Relaxed point defects in MnCo4Al5 (R-3m)

Each is one defect in a periodic cell, named by the atoms that it adds and removes. Nearby atoms may have rearranged, and its site needn't be the most stable one. Unless it was free, the lattice is the bulk crystal's, which may come from another functional.

One Mn vacancy (Al35Co28Mn6, net moment 7.2 μB), relaxed in r2SCAN:
69
Lattice="-2.0325 -5.8674 8.3276 -6.0976 -1.1735 -8.3276 4.0651 -4.6939 -8.3276" pbc="T T T"
Al -2.033 -5.867 -14.136
Co -2.033 -5.867 -11.674
Al -2.017 -8.202 -10.926
Al -4.062 -4.714 -10.926
Al -0.019 -4.686 -10.926
Co -4.055 -7.103 -9.904
Co 0.049 -7.001 -9.904
Co -2.091 -3.498 -9.904
Al -2.033 -5.867 -9.272
Al -4.077 -9.586 -9.196
Al 2.21 -5.779 -9.196
Al -4.23 -2.237 -9.196
Mn -2.082 -8.262 -8.338
Mn 0.066 -4.713 -8.338
Mn -4.082 -4.628 -8.338
Al -0.027 -7.076 -7.387
Al -4.082 -7 -7.387
Al -1.989 -3.526 -7.387
Co -4.08 -9.303 -6.687
Co -2.033 -5.867 -6.746
Co 1.967 -5.923 -6.687
Co -3.984 -2.376 -6.687
Al -2.042 -8.215 -5.75
Al -4.06 -4.685 -5.75
Al 0.005 -4.702 -5.75
Co -2.045 -10.57 -5.041
Co -0.015 -7.053 -4.991
Co -4.067 -7.022 -4.991
Co -6.099 -3.506 -5.041
Co -2.015 -3.528 -4.991
Co 2.046 -3.527 -5.041
Al -4.076 -9.379 -4.162
Al -0.013 -9.393 -4.166
Al -6.096 -5.854 -4.166
Al -2.033 -5.867 -4.164
Al 2.031 -5.881 -4.162
Al 0.011 -2.355 -4.166
Al -4.052 -2.342 -4.162
Co -6.111 -8.208 -3.287
Co -2.05 -8.207 -3.337
Co 2.034 -8.229 -3.287
Co -4.05 -4.682 -3.337
Co 0.002 -4.713 -3.337
Co -2.02 -1.165 -3.287
Al -4.07 -7.032 -2.578
Al -0.005 -7.05 -2.578
Al -2.023 -3.52 -2.578
Co -0.081 -9.359 -1.64
Co -2.033 -5.867 -1.582
Co -6.032 -5.812 -1.64
Co 0.015 -2.432 -1.64
Al -2.076 -8.209 -0.941
Al -4.038 -4.659 -0.941
Al 0.017 -4.735 -0.941
Mn 0.017 -7.107 0.011
Mn -4.131 -7.022 0.011
Mn -1.983 -3.473 0.011
Al 0.165 -9.497 0.868
Al -6.275 -5.956 0.868
Al -2.033 -5.867 0.945
Al 0.012 -2.149 0.868
Co -1.974 -8.237 1.576
Co -4.114 -4.734 1.576
Co -0.01 -4.632 1.576
Al -4.046 -7.048 2.598
Al -0.003 -7.021 2.598
Al -2.048 -3.533 2.598
Co -2.033 -5.867 3.346
Al -2.033 -5.867 5.808
